Relaxed structures from a DFT study of the hcp Ru(0001) / 7.3 F atoms per nm² / CsCl-type NiAl(110) junction

They can include metastable forms and reference structures, such as a clean host or a free molecule. Learned potentials proposed many of the starting structures, and made any amorphous part.

The stack (Al38F6Ni38Ru66), relaxed in r2SCAN under constraints:
148
Lattice="7.0849 0 0 2.4468 11.5407 0 0 0 35" pbc="T T F"
Ru 3.029 0.592 6.5
Ru 0.493 1.479 6.5
Ru 5.041 2.367 6.5
Ru 2.504 3.255 6.5
Ru 7.052 4.143 6.5
Ru 4.515 5.03 6.5
Ru 1.979 5.918 6.5
Ru 6.527 6.806 6.5
Ru 3.99 7.694 6.5
Ru 8.538 8.581 6.5
Ru 6.002 9.469 6.5
Ru 3.465 10.357 6.5
Ru 8.013 11.245 6.5
Ru 0.003 0 8.635
Ru 4.551 0.888 8.635
Ru 2.014 1.776 8.635
Ru 6.562 2.663 8.635
Ru 4.026 3.551 8.635
Ru 1.489 4.439 8.635
Ru 6.037 5.327 8.635
Ru 3.5 6.214 8.635
Ru 8.048 7.102 8.635
Ru 5.512 7.99 8.635
Ru 2.975 8.878 8.635
Ru 7.523 9.765 8.635
Ru 4.986 10.653 8.635
Ru 3.019 0.585 10.774
Ru 0.485 1.49 10.769
Ru 5.037 2.373 10.773
Ru 2.494 3.257 10.779
Ru 7.05 4.142 10.781
Ru 4.512 5.036 10.78
Ru 1.977 5.92 10.778
Ru 6.527 6.81 10.775
Ru 3.993 7.697 10.775
Ru 8.546 8.581 10.777
Ru 5.997 9.47 10.774
Ru 3.471 10.348 10.781
Ru 8.004 11.249 10.774
Ru 0.013 0.007 12.88
Ru 4.515 0.914 12.887
Ru 1.994 1.781 12.899
Ru 6.534 2.666 12.909
Ru 4.007 3.566 12.897
Ru 1.49 4.453 12.931
Ru 6.037 5.333 12.926
Ru 3.507 6.214 12.916
Ru 8.055 7.103 12.911
Ru 5.518 7.991 12.938
Ru 2.975 8.88 12.939
Ru 7.521 9.745 12.902
Ru 4.983 10.649 12.935
Ru 8.016 11.282 14.881
Ru 2.974 0.628 15.027
Ru 0.479 1.485 14.988
Ru 4.986 2.396 15.015
Ru 7.006 4.146 15.012
Ru 1.976 5.904 15.012
Ru 6.57 6.779 15.027
Ru 4.003 7.679 14.964
Ru 8.547 8.617 15.026
Ru 6.066 9.468 15.015
Ru 2.515 3.268 15.053
Ru 4.504 5.021 15.055
Ru 3.443 10.361 15.097
Ni 7.739 5.265 17.057
Ru 8.553 10.39 17.124
Ni 1.169 0.465 17.227
Al 5.858 1.328 17.159
Al 1.047 2.954 17.224
Ni 5.602 3.765 17.248
Ni 3.193 4.468 17.228
Al 6.096 11.022 17.21
Ni 3.373 1.952 17.259
Al 5.241 6.155 17.297
F 3.973 7.546 17.301
Al 3.573 9.268 17.546
Al 7.664 8.38 17.924
F 1.684 6.973 18.134
F 5.253 9.638 18.051
F 6.221 7.407 18.179
Ni 4.725 0.336 19.243
Ni 7.048 2.01 19.246
Al 4.652 2.7 19.232
Ni 6.987 4.458 19.241
Al 2.305 0.969 19.276
Ni 2.282 3.38 19.321
Ni 4.558 4.989 19.332
Al 2.302 5.715 19.258
Al 9.425 11.129 19.281
F 3.448 8.779 19.359
F 7.731 8.369 19.756
Al 5.856 5.938 21.138
Al 3.574 9.208 21.142
Al 5.936 10.837 21.207
Ni 1.101 0.152 21.299
Al 5.838 1.07 21.29
Ni 3.469 1.762 21.256
Al 1.106 2.675 21.282
Ni 5.852 3.496 21.281
Al 3.48 4.232 21.332
Ni 1.157 5.139 21.302
Ni 3.466 6.652 21.337
Al 8.223 7.563 21.303
Ni 8.357 10.234 21.385
Ni 5.798 8.363 21.539
Ni 2.354 8.442 23.202
Ni 4.627 0.195 23.305
Al 2.289 0.998 23.288
Ni 7.024 1.846 23.293
Al 4.653 2.647 23.291
Ni 2.278 3.473 23.314
Al 7.018 4.31 23.292
Ni 4.678 5.104 23.312
Al 2.304 5.937 23.32
Ni 7.018 6.766 23.278
Al 4.645 7.56 23.33
Al 7.092 9.266 23.293
Ni 4.711 10.064 23.294
Al 2.372 10.92 23.329
Ni 1.085 0.186 25.308
Al 5.814 1.01 25.308
Ni 3.459 1.835 25.308
Al 1.103 2.659 25.308
Ni 5.832 3.483 25.308
Al 3.477 4.308 25.308
Ni 1.121 5.132 25.308
Al 5.851 5.957 25.308
Ni 3.495 6.781 25.308
Al 8.224 7.605 25.308
Ni 5.869 8.43 25.308
Al 3.513 9.254 25.308
Ni 8.243 10.078 25.308
Al 5.887 10.903 25.308
Ni 4.627 0.186 27.325
Al 2.272 1.01 27.325
Ni 7.001 1.835 27.325
Al 4.645 2.659 27.325
Ni 2.29 3.483 27.325
Al 7.019 4.308 27.325
Ni 4.664 5.132 27.325
Al 2.308 5.957 27.325
Ni 7.037 6.781 27.325
Al 4.682 7.605 27.325
Ni 2.326 8.43 27.325
Al 7.056 9.254 27.325
Ni 4.7 10.078 27.325
Al 2.345 10.903 27.325

The stack (Al38F6Ni38Ru65), relaxed in r2SCAN under constraints:
147
Lattice="7.0849 0 0 2.4468 11.5407 0 0 0 35" pbc="T T F"
Ru 3.029 0.592 6.5
Ru 0.493 1.479 6.5
Ru 5.041 2.367 6.5
Ru 2.504 3.255 6.5
Ru 7.052 4.143 6.5
Ru 4.515 5.03 6.5
Ru 1.979 5.918 6.5
Ru 6.527 6.806 6.5
Ru 3.99 7.694 6.5
Ru 8.538 8.581 6.5
Ru 6.002 9.469 6.5
Ru 3.465 10.357 6.5
Ru 8.013 11.245 6.5
Ru 0.003 0 8.635
Ru 4.551 0.888 8.635
Ru 2.014 1.776 8.635
Ru 6.562 2.663 8.635
Ru 4.026 3.551 8.635
Ru 1.489 4.439 8.635
Ru 6.037 5.327 8.635
Ru 3.5 6.214 8.635
Ru 8.048 7.102 8.635
Ru 5.512 7.99 8.635
Ru 2.975 8.878 8.635
Ru 7.523 9.765 8.635
Ru 4.986 10.653 8.635
Ru 3.031 0.592 10.78
Ru 0.493 1.483 10.775
Ru 5.042 2.365 10.775
Ru 2.506 3.253 10.777
Ru 7.059 4.136 10.763
Ru 4.513 5.021 10.775
Ru 1.98 5.916 10.773
Ru 6.523 6.806 10.766
Ru 3.984 7.694 10.764
Ru 8.531 8.578 10.77
Ru 5.997 9.477 10.774
Ru 3.458 10.359 10.777
Ru 8.005 11.253 10.782
Ru 7.073 0.013 12.906
Ru 2.02 1.785 12.915
Ru 6.573 2.665 12.936
Ru 4.014 3.536 12.914
Ru 1.495 4.421 12.9
Ru 6.045 5.307 12.868
Ru 3.504 6.215 12.926
Ru 8.036 7.085 12.921
Ru 5.502 7.996 12.909
Ru 2.971 8.872 12.902
Ru 7.508 9.773 12.917
Ru 4.976 10.648 12.944
Ru 4.556 0.877 12.953
Ru 8.523 8.59 14.929
Ru 3.019 0.589 15.04
Ru 0.516 1.504 15.014
Ru 5.045 2.385 15.03
Ru 7.099 4.149 15.021
Ru 4.56 5.001 14.992
Ru 2.006 5.902 15.034
Ru 6.444 6.798 14.98
Ru 3.998 7.73 14.962
Ru 5.995 9.453 14.982
Ru 3.398 10.334 15.009
Ru 8.017 11.209 15.046
Ru 2.513 3.245 15.084
Al 7.762 6.793 17.005
Ni 7.029 0.296 17.119
Al 4.512 0.913 17.144
Ni 6.003 5.043 17.074
Al 3.509 5.721 17.13
Al 4.613 10.835 17.11
Ni 4.079 3.413 17.22
F 8.484 8.487 17.231
Ni 2.067 1.783 17.254
Al 6.669 2.73 17.266
Ni 1.479 4.43 17.252
F 3.772 7.228 18.039
F 4.917 9.292 18.044
Al 8.518 10.082 18.081
F 7.281 7.071 18.751
F 7.123 9.746 18.999
Ni 5.744 1.365 19.235
F 2.518 9.064 19.222
Ni 3.345 0.058 19.274
Al 0.963 0.591 19.293
Al 3.393 2.365 19.292
Ni 0.956 2.999 19.309
Ni 5.571 3.974 19.264
Ni 3.071 4.655 19.313
Al 7.744 5.369 19.333
Al 4.215 8.317 19.33
Al 4.5 5.631 21.08
Al 4.518 0.66 21.306
Ni 2.113 1.468 21.306
Al 6.782 2.34 21.252
Al 4.574 10.536 21.296
Ni 4.445 3.165 21.358
Al 2.076 3.931 21.353
Ni 6.807 4.795 21.404
Ni 2.114 6.38 21.364
Al 6.859 7.254 21.376
Al 2.186 8.899 21.369
Ni 9.288 11.402 21.407
Ni 4.562 8.067 21.5
Ni 6.921 9.706 21.465
Al 0.925 0.67 23.344
Al 3.281 2.307 23.339
Ni 0.898 3.131 23.348
Ni 3.308 4.778 23.337
Ni 5.637 6.418 23.338
Ni 3.378 9.728 23.348
Ni 5.721 11.396 23.345
Ni 5.649 1.498 23.351
Al 5.638 3.957 23.357
Al 8.03 5.595 23.363
Al 3.31 7.224 23.364
Ni 8.072 8.066 23.361
Al 5.73 8.919 23.402
Al 8.087 10.563 23.363
Al 4.458 0.655 25.366
Ni 2.103 1.48 25.366
Al 6.832 2.304 25.366
Ni 4.476 3.128 25.366
Al 2.121 3.953 25.366
Ni 6.85 4.777 25.366
Al 4.495 5.601 25.366
Ni 2.139 6.426 25.366
Al 6.869 7.25 25.366
Ni 4.513 8.074 25.366
Al 2.157 8.899 25.366
Ni 6.887 9.723 25.366
Al 4.531 10.547 25.366
Ni 9.261 11.372 25.366
Al 0.916 0.655 27.384
Ni 5.645 1.48 27.384
Al 3.29 2.304 27.384
Ni 0.934 3.128 27.384
Al 5.663 3.953 27.384
Ni 3.308 4.777 27.384
Al 8.037 5.601 27.384
Ni 5.682 6.426 27.384
Al 3.326 7.25 27.384
Ni 8.055 8.074 27.384
Al 5.7 8.899 27.384
Ni 3.344 9.723 27.384
Al 8.074 10.547 27.384
Ni 5.718 11.372 27.384

The stack (Al39F6Ni39Ru65), relaxed in r2SCAN under constraints:
149
Lattice="7.0849 0 0 2.4468 11.5407 0 0 0 35" pbc="T T F"
Ru 3.029 0.592 6.5
Ru 0.493 1.479 6.5
Ru 5.041 2.367 6.5
Ru 2.504 3.255 6.5
Ru 7.052 4.143 6.5
Ru 4.515 5.03 6.5
Ru 1.979 5.918 6.5
Ru 6.527 6.806 6.5
Ru 3.99 7.694 6.5
Ru 8.538 8.581 6.5
Ru 6.002 9.469 6.5
Ru 3.465 10.357 6.5
Ru 8.013 11.245 6.5
Ru 0.003 0 8.635
Ru 4.551 0.888 8.635
Ru 2.014 1.776 8.635
Ru 6.562 2.663 8.635
Ru 4.026 3.551 8.635
Ru 1.489 4.439 8.635
Ru 6.037 5.327 8.635
Ru 3.5 6.214 8.635
Ru 8.048 7.102 8.635
Ru 5.512 7.99 8.635
Ru 2.975 8.878 8.635
Ru 7.523 9.765 8.635
Ru 4.986 10.653 8.635
Ru 3.036 0.586 10.766
Ru 0.484 1.483 10.768
Ru 5.04 2.372 10.774
Ru 2.501 3.26 10.772
Ru 7.046 4.151 10.775
Ru 4.508 5.035 10.784
Ru 1.975 5.926 10.788
Ru 6.526 6.803 10.778
Ru 3.989 7.694 10.78
Ru 8.539 8.576 10.771
Ru 6.001 9.469 10.772
Ru 3.469 10.349 10.762
Ru 8.013 11.24 10.774
Ru 4.566 0.884 12.911
Ru 2.017 1.763 12.862
Ru 6.554 2.669 12.927
Ru 4.024 3.558 12.917
Ru 1.485 4.449 12.924
Ru 6.016 5.337 12.939
Ru 3.484 6.22 12.929
Ru 8.039 7.102 12.936
Ru 5.505 7.996 12.904
Ru 2.967 8.872 12.927
Ru 7.523 9.761 12.909
Ru 4.992 10.637 12.913
Ru 2.456 11.526 12.879
Ru 3.058 0.588 14.963
Ru 0.496 1.443 14.976
Ru 5.048 2.384 15.018
Ru 2.485 3.222 14.968
Ru 7.045 4.186 14.982
Ru 6.509 6.821 15.041
Ru 4 7.734 14.998
Ru 6.011 9.466 15.033
Ru 3.467 10.353 14.999
Ru 8.06 11.207 14.994
Ru 4.469 5.037 15.068
Ru 1.932 5.936 15.064
Ru 8.505 8.58 15.053
Ni 1.945 1.612 16.918
Al 4.647 0.663 17.056
Al 6.772 2.581 17.072
Al 2.82 4.364 17.074
Ni 3.327 6.651 17.083
Al 5.733 5.728 17.243
Ni 7.837 7.278 17.201
Ni 5.384 8.137 17.204
Al 2.788 8.967 17.246
Al 4.965 10.663 17.179
Ni 2.565 11.476 17.2
Ni 7.474 9.826 17.266
F 6.43 4.159 17.87
F 5.223 2.094 18.202
F 4.022 4.099 18.44
F 1.671 4.445 18.468
F 2.619 2.23 18.772
Al 1.632 6.072 19.204
Al 1.32 0.848 19.254
Ni 6.383 6.808 19.33
Ni 3.94 7.41 19.259
Ni 8.598 8.428 19.323
Al 6.179 9.072 19.274
Ni 3.819 9.967 19.283
Al 8.549 10.825 19.288
Ni 6.177 11.371 19.342
F 7.406 2.43 19.44
Al 4.159 2.718 19.565
Al 5.013 5.789 21.103
Al 4.99 0.843 21.34
Al 7.286 2.595 21.278
Ni 2.674 6.624 21.323
Al 2.729 9.08 21.293
Ni 7.432 9.93 21.339
Ni 0.285 0.035 21.374
Ni 7.392 5.091 21.402
Al 7.428 7.498 21.357
Ni 5.066 8.279 21.354
Al 5.05 10.762 21.352
Ni 2.658 1.695 21.477
Al 2.629 4.213 21.464
Ni 4.945 3.359 21.576
Al 3.862 7.469 23.344
Ni 3.865 9.937 23.35
Ni 3.808 0.052 23.378
Al 1.431 0.869 23.381
Ni 6.163 1.718 23.351
Ni 1.422 3.338 23.358
Al 6.218 4.224 23.385
Ni 3.881 5.025 23.388
Al 1.492 5.848 23.379
Ni 6.202 6.67 23.364
Ni 8.6 8.313 23.355
Al 6.231 9.127 23.361
Al 8.605 10.769 23.366
Al 3.791 2.52 23.452
Ni 0.258 0.061 25.385
Al 4.987 0.886 25.385
Ni 2.631 1.71 25.385
Al 7.361 2.534 25.385
Ni 5.005 3.359 25.385
Al 2.65 4.183 25.385
Ni 7.379 5.007 25.385
Al 5.023 5.832 25.385
Ni 2.668 6.656 25.385
Al 7.397 7.48 25.385
Ni 5.042 8.305 25.385
Al 2.686 9.129 25.385
Ni 7.415 9.953 25.385
Al 5.06 10.778 25.385
Ni 3.8 0.061 27.402
Al 1.444 0.886 27.402
Ni 6.174 1.71 27.402
Al 3.818 2.534 27.402
Ni 1.463 3.359 27.402
Al 6.192 4.183 27.402
Ni 3.836 5.007 27.402
Al 1.481 5.832 27.402
Ni 6.21 6.656 27.402
Al 3.855 7.48 27.402
Ni 8.584 8.305 27.402
Al 6.229 9.129 27.402
Ni 3.873 9.953 27.402
Al 8.602 10.778 27.402

The stack (Al38F6Ni38Ru65), relaxed in r2SCAN under constraints:
147
Lattice="7.0849 0 0 2.4468 11.5407 0 0 0 35" pbc="T T F"
Ru 3.029 0.592 6.5
Ru 0.493 1.479 6.5
Ru 5.041 2.367 6.5
Ru 2.504 3.255 6.5
Ru 7.052 4.143 6.5
Ru 4.515 5.03 6.5
Ru 1.979 5.918 6.5
Ru 6.527 6.806 6.5
Ru 3.99 7.694 6.5
Ru 8.538 8.581 6.5
Ru 6.002 9.469 6.5
Ru 3.465 10.357 6.5
Ru 8.013 11.245 6.5
Ru 0.003 0 8.635
Ru 4.551 0.888 8.635
Ru 2.014 1.776 8.635
Ru 6.562 2.663 8.635
Ru 4.026 3.551 8.635
Ru 1.489 4.439 8.635
Ru 6.037 5.327 8.635
Ru 3.5 6.214 8.635
Ru 8.048 7.102 8.635
Ru 5.512 7.99 8.635
Ru 2.975 8.878 8.635
Ru 7.523 9.765 8.635
Ru 4.986 10.653 8.635
Ru 3.035 0.597 10.765
Ru 0.488 1.483 10.767
Ru 5.035 2.371 10.772
Ru 2.501 3.257 10.773
Ru 7.045 4.15 10.774
Ru 4.514 5.037 10.788
Ru 1.981 5.927 10.777
Ru 6.532 6.809 10.779
Ru 3.994 7.696 10.77
Ru 8.546 8.582 10.773
Ru 6.005 9.469 10.768
Ru 3.472 10.351 10.768
Ru 8.018 11.245 10.77
Ru 4.558 0.887 12.928
Ru 2.003 1.772 12.91
Ru 6.563 2.667 12.907
Ru 4.009 3.558 12.925
Ru 1.49 4.464 12.909
Ru 6.024 5.33 12.941
Ru 3.49 6.23 12.907
Ru 8.072 7.09 12.915
Ru 5.518 8.006 12.921
Ru 7.53 9.759 12.893
Ru 4.998 10.651 12.874
Ru 2.463 11.536 12.888
Ru 2.989 8.889 12.952
Ru 3.03 0.591 15.026
Ru 0.435 1.491 15.009
Ru 5.057 2.4 14.955
Ru 2.443 3.25 14.961
Ru 7.081 4.116 14.967
Ru 6.568 6.846 15.006
Ru 4.014 7.719 15.005
Ru 8.541 8.57 15.012
Ru 6.021 9.497 15.022
Ru 3.516 10.39 15.02
Ru 8.07 11.208 14.997
Ru 4.439 4.99 15.101
Ru 1.977 5.9 15.11
Al 5.843 5.605 16.976
Al 4.616 0.587 17.06
Ni 3.472 6.606 17.143
Ni 7.604 9.7 17.142
Al 1.736 1.324 17.168
Al 3.589 3.799 17.245
Ni 8.097 7.148 17.154
Al 5.669 8.174 17.243
Al 2.974 9.038 17.173
Ni 5.109 10.606 17.206
Ni 9.456 11.42 17.189
F 4.567 2.283 17.653
F 2.166 2.884 17.888
F 6.612 4.467 18.059
F 3.943 4.455 18.798
Al 2.356 7.413 19.248
Ni 4.512 8.995 19.228
Al 6.7 10.469 19.249
Ni 4.78 6.551 19.281
Ni 7.061 8.028 19.293
Ni 9.149 9.909 19.294
Ni 4.404 11.478 19.339
Al 6.861 0.815 19.359
Al 7.134 5.603 19.404
F 6.117 2.44 19.461
F 1.284 4.287 19.602
Al 3.348 0.835 21.179
Al 5.751 2.515 21.256
Al 3.499 5.717 21.322
Al 5.77 7.438 21.277
Ni 3.389 8.164 21.332
Al 8.12 9.034 21.305
Al 3.393 10.599 21.282
Ni 8.124 11.489 21.342
Al 1.126 4.004 21.366
Ni 8.166 6.613 21.414
Ni 5.746 9.876 21.355
Ni 1.045 1.503 21.457
Ni 5.845 5.008 21.467
Ni 3.462 3.263 21.564
Al 6.921 0.744 23.35
Ni 4.593 1.574 23.313
Ni 6.967 3.216 23.31
Ni 2.266 4.906 23.336
Al 4.614 9.011 23.343
Ni 2.251 9.833 23.345
Al 6.984 10.661 23.339
Ni 4.652 11.459 23.346
Al 2.236 2.391 23.379
Al 4.64 4.088 23.388
Al 7.007 5.731 23.383
Ni 4.65 6.566 23.379
Al 2.282 7.375 23.365
Ni 6.984 8.198 23.352
Al 3.411 0.761 25.362
Ni 1.055 1.585 25.362
Al 5.785 2.409 25.362
Ni 3.429 3.234 25.362
Al 1.074 4.058 25.362
Ni 5.803 4.882 25.362
Al 3.447 5.707 25.362
Ni 8.177 6.531 25.362
Al 5.821 7.355 25.362
Ni 3.466 8.18 25.362
Al 8.195 9.004 25.362
Ni 5.839 9.828 25.362
Al 3.484 10.653 25.362
Ni 8.213 11.477 25.362
Al 6.953 0.761 27.379
Ni 4.598 1.585 27.379
Al 2.242 2.409 27.379
Ni 6.972 3.234 27.379
Al 4.616 4.058 27.379
Ni 2.26 4.882 27.379
Al 6.99 5.707 27.379
Ni 4.634 6.531 27.379
Al 2.279 7.355 27.379
Ni 7.008 8.18 27.379
Al 4.653 9.004 27.379
Ni 2.297 9.828 27.379
Al 7.026 10.653 27.379
Ni 4.671 11.477 27.379

The stack (Al37F6Ni37Ru65), relaxed in r2SCAN under constraints:
145
Lattice="7.0849 0 0 2.4468 11.5407 0 0 0 35" pbc="T T F"
Ru 3.029 0.592 6.5
Ru 0.493 1.479 6.5
Ru 5.041 2.367 6.5
Ru 2.504 3.255 6.5
Ru 7.052 4.143 6.5
Ru 4.515 5.03 6.5
Ru 1.979 5.918 6.5
Ru 6.527 6.806 6.5
Ru 3.99 7.694 6.5
Ru 8.538 8.581 6.5
Ru 6.002 9.469 6.5
Ru 3.465 10.357 6.5
Ru 8.013 11.245 6.5
Ru 0.003 0 8.635
Ru 4.551 0.888 8.635
Ru 2.014 1.776 8.635
Ru 6.562 2.663 8.635
Ru 4.026 3.551 8.635
Ru 1.489 4.439 8.635
Ru 6.037 5.327 8.635
Ru 3.5 6.214 8.635
Ru 8.048 7.102 8.635
Ru 5.512 7.99 8.635
Ru 2.975 8.878 8.635
Ru 7.523 9.765 8.635
Ru 4.986 10.653 8.635
Ru 3.031 0.594 10.77
Ru 0.496 1.48 10.768
Ru 5.036 2.37 10.774
Ru 2.505 3.259 10.776
Ru 7.049 4.145 10.774
Ru 4.509 5.03 10.779
Ru 1.978 5.916 10.773
Ru 6.522 6.808 10.78
Ru 3.983 7.693 10.768
Ru 8.533 8.588 10.788
Ru 6.001 9.47 10.773
Ru 3.46 10.359 10.775
Ru 8.013 11.243 10.77
Ru 0.009 0.001 12.921
Ru 4.546 0.885 12.901
Ru 2.022 1.77 12.901
Ru 6.559 2.662 12.885
Ru 4.02 3.553 12.946
Ru 1.486 4.445 12.924
Ru 6.034 5.331 12.937
Ru 3.491 6.223 12.928
Ru 8.046 7.092 12.917
Ru 5.495 7.988 12.908
Ru 2.973 8.872 12.926
Ru 7.517 9.755 12.935
Ru 4.991 10.664 12.902
Ru 3.044 0.585 15.023
Ru 0.527 1.505 14.995
Ru 5.058 2.362 15.017
Ru 2.486 3.26 15.028
Ru 7.04 4.138 15.022
Ru 4.503 5.076 14.994
Ru 1.966 5.916 15
Ru 6.506 6.826 14.981
Ru 3.959 7.689 15.019
Ru 8.534 8.553 15.027
Ru 5.952 9.435 15.013
Ru 3.478 10.359 15
Ru 8.016 11.263 15.004
Ni 6.539 2.522 17.033
Ni 2.051 1.661 17.107
Al 7.376 5.446 17.139
Ni 2.634 9.348 17.107
Al 7.33 9.833 17.067
Ni 4.927 10.701 17.119
Al 7.096 0.179 17.183
Ni 4.546 0.811 17.152
Al 3.96 3.203 17.167
F 3.77 4.861 17.842
F 7.617 7.029 18.034
F 5.995 5.336 18.268
F 1.209 4.563 18.403
F 4.822 7.631 18.549
Al 1.241 2.838 19.038
Al 4.03 9.383 19.03
Ni 6.079 1.431 19.144
Al 4.525 5.934 19.058
F 2.697 6.535 19.093
Al 8.596 7.99 19.146
Ni 8.626 10.368 19.13
Ni 1.42 0.35 19.189
Ni 3.577 1.948 19.187
Al 6.229 11.13 19.153
Al 4.953 3 20.92
Ni 4.877 0.473 21.149
Al 7.321 9.544 21.122
Ni 4.92 10.31 21.135
Al 2.586 11.296 21.126
Al 2.525 1.285 21.197
Ni 7.322 2.25 21.163
Ni 2.572 3.733 21.2
Al 7.291 4.682 21.2
Al 2.609 6.24 21.196
Ni 2.637 8.788 21.198
Ni 4.916 5.45 21.31
Ni 7.421 7.132 21.325
Al 5.021 7.869 21.266
Ni 1.35 0.496 23.191
Al 6.089 1.343 23.152
Ni 3.756 2.133 23.173
Al 1.38 2.972 23.193
Ni 6.071 3.798 23.155
Al 3.743 4.584 23.205
Ni 1.42 5.452 23.217
Al 6.148 6.27 23.236
Ni 3.775 7.082 23.231
Al 8.538 7.95 23.227
Ni 6.182 8.757 23.207
Al 3.801 9.577 23.206
Ni 8.531 10.411 23.156
Al 6.163 11.212 23.17
Ni 4.909 0.503 25.207
Al 2.554 1.328 25.207
Ni 7.283 2.152 25.207
Al 4.927 2.976 25.207
Ni 2.572 3.801 25.207
Al 7.301 4.625 25.207
Ni 4.946 5.449 25.207
Al 2.59 6.274 25.207
Ni 7.319 7.098 25.207
Al 4.964 7.922 25.207
Ni 2.608 8.747 25.207
Al 7.338 9.571 25.207
Ni 4.982 10.395 25.207
Al 2.627 11.22 25.207
Ni 1.367 0.503 27.224
Al 6.096 1.328 27.224
Ni 3.74 2.152 27.224
Al 1.385 2.976 27.224
Ni 6.114 3.801 27.224
Al 3.759 4.625 27.224
Ni 1.403 5.449 27.224
Al 6.133 6.274 27.224
Ni 3.777 7.098 27.224
Al 8.506 7.922 27.224
Ni 6.151 8.747 27.224
Al 3.795 9.571 27.224
Ni 8.525 10.395 27.224
Al 6.169 11.22 27.224

The stack (Al39F6Ni39Ru65), relaxed in r2SCAN under constraints:
149
Lattice="7.0849 0 0 2.4468 11.5407 0 0 0 35" pbc="T T F"
Ru 3.029 0.592 6.5
Ru 0.493 1.479 6.5
Ru 5.041 2.367 6.5
Ru 2.504 3.255 6.5
Ru 7.052 4.143 6.5
Ru 4.515 5.03 6.5
Ru 1.979 5.918 6.5
Ru 6.527 6.806 6.5
Ru 3.99 7.694 6.5
Ru 8.538 8.581 6.5
Ru 6.002 9.469 6.5
Ru 3.465 10.357 6.5
Ru 8.013 11.245 6.5
Ru 0.003 0 8.635
Ru 4.551 0.888 8.635
Ru 2.014 1.776 8.635
Ru 6.562 2.663 8.635
Ru 4.026 3.551 8.635
Ru 1.489 4.439 8.635
Ru 6.037 5.327 8.635
Ru 3.5 6.214 8.635
Ru 8.048 7.102 8.635
Ru 5.512 7.99 8.635
Ru 2.975 8.878 8.635
Ru 7.523 9.765 8.635
Ru 4.986 10.653 8.635
Ru 3.028 0.58 10.783
Ru 0.49 1.471 10.769
Ru 5.041 2.36 10.767
Ru 2.5 3.253 10.758
Ru 7.052 4.149 10.767
Ru 4.518 5.036 10.758
Ru 1.979 5.921 10.775
Ru 6.516 6.812 10.772
Ru 3.99 7.702 10.783
Ru 8.531 8.589 10.783
Ru 5.996 9.474 10.796
Ru 3.462 10.356 10.782
Ru 8.011 11.241 10.78
Ru 4.544 0.865 12.92
Ru 2.016 1.779 12.897
Ru 6.568 2.662 12.886
Ru 4.029 3.56 12.868
Ru 1.497 4.436 12.89
Ru 6.026 5.333 12.907
Ru 3.517 6.211 12.9
Ru 8.024 7.112 12.882
Ru 5.512 7.996 12.947
Ru 2.963 8.881 12.919
Ru 7.51 9.768 12.945
Ru 9.519 11.529 12.925
Ru 4.966 10.64 12.959
Ru 2.533 3.253 14.946
Ru 2.016 5.998 14.942
Ru 3.003 0.618 15.031
Ru 0.476 1.48 14.96
Ru 5.023 2.397 14.95
Ru 7.062 4.193 15.001
Ru 4.514 5.026 14.968
Ru 6.508 6.821 15.047
Ru 3.939 7.707 15.025
Ru 8.468 8.535 15.039
Ru 7.972 11.236 15.038
Ru 5.98 9.468 15.101
Ru 3.415 10.341 15.103
Al 6.45 2.887 16.964
Al 1.419 4.906 16.985
Al 4.178 1.432 17.131
Ni 1.69 2.027 17.055
Ni 2.433 7.326 17.113
Ni 6.692 0.523 17.222
Al 4.937 6.631 17.163
Ni 6.994 8.151 17.234
Al 4.415 11.301 17.249
Ni 4.537 8.953 17.307
Al 2.053 9.646 17.306
Ni 6.802 10.627 17.334
F 2.717 3.933 17.843
F 5.022 3.044 18.219
F 4.731 5.34 18.38
F 7.512 5.332 18.401
Al 8.018 6.9 19.192
Al 5.489 0.112 19.309
Ni 3.069 0.854 19.291
Al 0.786 1.599 19.261
Al 3.866 4.035 19.289
Ni 3.191 8.191 19.296
Al 5.557 9.986 19.332
Ni 3.176 10.697 19.329
Ni 5.647 7.718 19.367
Ni 7.908 9.246 19.388
F 7.128 3.27 19.484
F 2.416 5.128 19.692
Al 4.392 1.799 21.247
Al 1.97 0.082 21.338
Al 6.719 3.434 21.273
Al 4.41 6.706 21.256
Ni 4.378 9.159 21.342
Al 9.135 9.958 21.338
Ni 6.775 10.86 21.338
Ni 6.722 0.887 21.371
Ni 2.096 2.512 21.419
Ni 1.984 7.546 21.401
Al 6.755 8.371 21.38
Al 2.039 5.068 21.454
Ni 6.769 5.95 21.453
Ni 4.451 4.212 21.56
Ni 7.919 4.183 23.323
Al 5.54 0.092 23.367
Ni 3.216 0.908 23.354
Al 0.846 1.73 23.355
Ni 5.577 2.562 23.362
Al 3.203 3.373 23.407
Al 5.616 5.072 23.414
Ni 3.268 5.877 23.362
Al 7.959 6.703 23.396
Ni 5.585 7.539 23.397
Al 3.235 8.34 23.366
Ni 7.959 9.173 23.386
Al 5.597 9.994 23.355
Ni 3.24 10.808 23.351
Al 2.011 0.088 25.384
Ni 6.74 0.912 25.384
Al 4.385 1.736 25.384
Ni 2.029 2.561 25.384
Al 6.759 3.385 25.384
Ni 4.403 4.209 25.384
Al 2.048 5.034 25.384
Ni 6.777 5.858 25.384
Al 4.421 6.682 25.384
Ni 2.066 7.507 25.384
Al 6.795 8.331 25.384
Ni 4.44 9.155 25.384
Al 9.169 9.98 25.384
Ni 6.813 10.804 25.384
Al 5.553 0.088 27.401
Ni 3.198 0.912 27.401
Al 0.842 1.736 27.401
Ni 5.572 2.561 27.401
Al 3.216 3.385 27.401
Ni 7.946 4.209 27.401
Al 5.59 5.034 27.401
Ni 3.234 5.858 27.401
Al 7.964 6.682 27.401
Ni 5.608 7.507 27.401
Al 3.253 8.331 27.401
Ni 7.982 9.155 27.401
Al 5.627 9.98 27.401
Ni 3.271 10.804 27.401
